Relaxed structures from a DFT study of these cases:
- Ru (P63/mmc)
- pseudomorphic Ru on Zn(0001)

They can include metastable forms and reference structures, such as a clean host or a free molecule. Learned potentials proposed many of the starting structures, and made any amorphous part.

Whole layers (RuZn8, net moment 0.8 μB), relaxed in r2SCAN+rVV10 with the first 2 atoms held:
9
Lattice="2.5944 0 0 1.2972 2.2468 0 0 0 39.1" pbc="T T F"
Zn 0 0 2
Zn 2.594 1.498 4.44
Zn 1.297 2.245 6.825
Zn 2.594 1.495 9.25
Zn 1.297 2.243 11.745
Zn 2.594 1.493 14.232
Zn 1.297 2.241 16.643
Zn 2.594 1.491 18.962
Ru 1.297 2.24 21.108

Whole layers (RuZn8, net moment 0.7 μB), relaxed in r2SCAN+rVV10 with the first 2 atoms held:
9
Lattice="2.5944 0 0 1.2972 2.2468 0 0 0 39.1" pbc="T T F"
Zn 0 0 2
Zn 2.594 1.498 4.44
Zn 1.297 2.246 6.827
Zn 2.594 1.497 9.257
Zn 1.297 2.246 11.751
Zn 2.594 1.496 14.222
Zn 1.297 2.245 16.61
Zn 2.594 1.495 18.921
Ru 1.297 0.746 21.073

Whole layers (RuZn8), relaxed in PBEsol with the first 2 atoms held:
9
Lattice="2.5966 0 0 1.2983 2.2487 0 0 0 39.1332" pbc="T T F"
Zn 0 0 2.002
Zn 2.597 1.499 4.444
Zn 2.597 0.001 6.831
Zn 2.597 1.5 9.259
Zn 2.597 0.002 11.74
Zn 2.597 1.502 14.205
Zn 2.597 0.003 16.598
Zn 2.597 1.503 18.911
Ru 1.298 0.753 21.053

Whole layers (RuZn8), relaxed in rev-vdW-DF2 with the first 2 atoms held:
9
Lattice="2.6269 0 0 1.3135 2.275 0 0 0 39.5899" pbc="T T F"
Zn 0 0 2.025
Zn 2.627 1.517 4.496
Zn 1.313 2.273 6.948
Zn 2.627 1.513 9.449
Zn 1.313 2.27 12.005
Zn 2.627 1.51 14.558
Zn 1.313 2.267 17.031
Zn 2.627 1.508 19.404
Ru 1.313 0.749 21.562

Whole layers (RuZn8, net moment 0.3 μB), relaxed in RPBE with the first 2 atoms held:
9
Lattice="2.6765 0 0 1.3383 2.3179 0 0 0 40.3375" pbc="T T F"
Zn 0 0 2.063
Zn 2.677 1.545 4.581
Zn 2.677 0.002 7.085
Zn 2.677 1.549 9.641
Zn 2.677 0.007 12.254
Zn 2.677 1.554 14.865
Zn 2.677 0.011 17.389
Zn 2.676 1.558 19.814
Ru 1.338 0.785 21.979

Whole layers (Ru2Zn8, net moment 0.1 μB), relaxed in r2SCAN+rVV10 with the first 2 atoms held:
10
Lattice="2.5944 0 0 1.2972 2.2468 0 0 0 39.1" pbc="T T F"
Zn 0 0 2
Zn 2.594 1.498 4.44
Zn 1.297 2.242 6.83
Zn 2.594 1.492 9.26
Zn 1.297 2.243 11.747
Zn 2.594 1.497 14.238
Zn 2.594 0.003 16.672
Zn 2.594 1.502 19.042
Ru 1.297 0.753 21.273
Ru 2.594 1.502 23.348

Whole layers (Ru2Zn8, net moment 0.4 μB), relaxed in r2SCAN+rVV10 with the first 2 atoms held:
10
Lattice="2.5944 0 0 1.2972 2.2468 0 0 0 39.1" pbc="T T F"
Zn 0 0 2
Zn 2.594 1.498 4.44
Zn 2.594 0.001 6.829
Zn 2.594 1.499 9.261
Zn 2.594 0.002 11.75
Zn 2.594 1.501 14.229
Zn 2.594 0.003 16.636
Zn 2.594 1.502 18.973
Ru 1.297 0.754 21.224
Ru 2.594 0.005 23.301

Whole layers (Ru2Zn8), relaxed in PBEsol with the first 2 atoms held:
10
Lattice="2.5966 0 0 1.2983 2.2487 0 0 0 39.1332" pbc="T T F"
Zn 0 0 2.002
Zn 2.597 1.499 4.444
Zn 0 0 6.833
Zn 2.597 1.5 9.263
Zn 2.597 0.001 11.74
Zn 2.597 1.501 14.218
Zn 2.597 0.003 16.651
Zn 2.597 1.503 19.028
Ru 1.298 0.754 21.257
Ru 2.597 1.504 23.324

Whole layers (Ru2Zn8), relaxed in rev-vdW-DF2 with the first 2 atoms held:
10
Lattice="2.6269 0 0 1.3135 2.275 0 0 0 39.5899" pbc="T T F"
Zn 0 0 2.025
Zn 2.627 1.517 4.496
Zn 0 0 6.957
Zn 2.627 1.517 9.466
Zn 2.627 0.001 12.016
Zn 2.627 1.518 14.572
Zn 2.627 0.001 17.088
Zn 2.627 1.518 19.534
Ru 1.313 0.76 21.778
Ru 2.627 1.518 23.854

Whole layers (Ru2Zn8), relaxed in RPBE with the first 2 atoms held:
10
Lattice="2.6765 0 0 1.3383 2.3179 0 0 0 40.3375" pbc="T T F"
Zn 0 0 2.063
Zn 2.677 1.545 4.581
Zn 2.677 0.002 7.094
Zn 2.677 1.55 9.656
Zn 2.677 0.005 12.262
Zn 2.677 1.548 14.876
Zn 1.338 2.317 17.443
Zn 2.676 1.54 19.932
Ru 1.338 0.767 22.196
Ru 2.677 1.54 24.263

Whole layers (Ru3Zn8), relaxed in r2SCAN+rVV10 with the first 2 atoms held:
11
Lattice="2.5944 0 0 1.2972 2.2468 0 0 0 39.1" pbc="T T F"
Zn 0 0 2
Zn 2.594 1.498 4.44
Zn 1.297 2.246 6.83
Zn 2.594 1.497 9.264
Zn 1.297 2.245 11.755
Zn 2.594 1.495 14.232
Zn 1.297 2.242 16.64
Zn 2.594 1.492 18.985
Ru 1.297 0.742 21.22
Ru 2.594 1.491 23.36
Ru 1.297 2.24 25.522

Whole layers (Ru3Zn8), relaxed in r2SCAN+rVV10 with the first 2 atoms held:
11
Lattice="2.5944 0 0 1.2972 2.2468 0 0 0 39.1" pbc="T T F"
Zn 0 0 2
Zn 2.594 1.498 4.44
Zn 2.594 0.009 6.829
Zn 2.594 1.516 9.265
Zn 2.594 0.029 11.757
Zn 2.594 1.537 14.24
Zn 2.594 0.047 16.649
Zn 2.594 1.553 19.003
Ru 1.297 0.808 21.228
Ru 2.594 1.558 23.343
Ru 1.297 0.81 25.443

Whole layers (Ru3Zn8), relaxed in PBEsol with the first 2 atoms held:
11
Lattice="2.5966 0 0 1.2983 2.2487 0 0 0 39.1332" pbc="T T F"
Zn 0 0 2.002
Zn 2.597 1.499 4.444
Zn 1.298 2.246 6.835
Zn 2.597 1.494 9.27
Zn 1.298 2.241 11.75
Zn 2.597 1.489 14.225
Zn 1.298 2.237 16.639
Zn 2.597 1.485 19
Ru 1.298 0.735 21.22
Ru 2.597 1.484 23.329
Ru 1.298 0.734 25.422

Whole layers (Ru3Zn8), relaxed in rev-vdW-DF2 with the first 2 atoms held:
11
Lattice="2.6269 0 0 1.3135 2.275 0 0 0 39.5899" pbc="T T F"
Zn 0 0 2.025
Zn 2.627 1.517 4.496
Zn 2.627 0.002 6.957
Zn 2.627 1.521 9.469
Zn 2.627 0.006 12.021
Zn 2.627 1.525 14.579
Zn 2.627 0.01 17.073
Zn 2.627 1.529 19.504
Ru 1.314 0.771 21.74
Ru 2.627 1.53 23.86
Ru 1.314 0.771 25.961

Whole layers (Ru3Zn8), relaxed in RPBE with the first 2 atoms held:
11
Lattice="2.6765 0 0 1.3383 2.3179 0 0 0 40.3375" pbc="T T F"
Zn 0 0 2.063
Zn 2.677 1.545 4.581
Zn 1.338 2.317 7.092
Zn 2.677 1.543 9.655
Zn 1.338 2.315 12.263
Zn 2.677 1.542 14.876
Zn 1.338 2.314 17.421
Zn 2.676 1.54 19.905
Ru 1.338 0.767 22.156
Ru 2.677 1.539 24.281
Ru 1.338 0.767 26.381

Whole layers (RuZn8, net moment 0.9 μB), relaxed in r2SCAN+rVV10 with the first 2 atoms held:
9
Lattice="2.5944 0 0 1.2972 2.2468 0 0 0 39.1" pbc="T T F"
Zn 0 0 2
Zn 2.594 1.498 4.44
Zn 2.594 0.001 6.843
Zn 2.594 1.5 9.299
Zn 2.594 0.003 11.795
Zn 2.594 1.502 14.217
Zn 2.594 0.005 16.546
Ru 2.594 1.503 18.742
Zn 2.594 0.005 20.988

Whole layers (RuZn8, net moment 0.8 μB), relaxed in r2SCAN+rVV10 with the first 2 atoms held:
9
Lattice="2.5944 0 0 1.2972 2.2468 0 0 0 39.1" pbc="T T F"
Zn 0 0 2
Zn 2.594 1.498 4.44
Zn 1.297 2.246 6.842
Zn 2.594 1.497 9.299
Zn 1.297 2.244 11.803
Zn 2.594 1.494 14.235
Zn 1.297 2.241 16.571
Ru 2.594 1.492 18.756
Zn 1.297 0.743 20.993

Whole layers (RuZn8), relaxed in PBEsol with the first 2 atoms held:
9
Lattice="2.5966 0 0 1.2983 2.2487 0 0 0 39.1332" pbc="T T F"
Zn 0 0 2.002
Zn 2.597 1.499 4.444
Zn 1.298 2.246 6.852
Zn 2.597 1.494 9.307
Zn 1.298 2.24 11.791
Zn 2.597 1.489 14.209
Zn 1.298 2.237 16.536
Ru 2.597 1.487 18.721
Zn 1.298 2.237 20.951

Whole layers (RuZn8), relaxed in rev-vdW-DF2 with the first 2 atoms held:
9
Lattice="2.6269 0 0 1.3135 2.275 0 0 0 39.5899" pbc="T T F"
Zn 0 0 2.025
Zn 2.627 1.517 4.496
Zn 1.313 2.274 6.973
Zn 2.627 1.515 9.502
Zn 1.313 2.274 12.066
Zn 2.627 1.516 14.558
Zn 2.627 0.001 16.944
Ru 2.627 1.518 19.143
Zn 2.627 0.001 21.392

Whole layers (RuZn8), relaxed in RPBE with the first 2 atoms held:
9
Lattice="2.6765 0 0 1.3383 2.3179 0 0 0 40.3375" pbc="T T F"
Zn 0 0 2.063
Zn 2.677 1.545 4.581
Zn 1.338 2.317 7.113
Zn 2.677 1.543 9.696
Zn 1.339 2.315 12.32
Zn 2.677 1.542 14.862
Zn 1.339 2.314 17.297
Ru 2.677 1.541 19.505
Zn 1.339 2.314 21.765
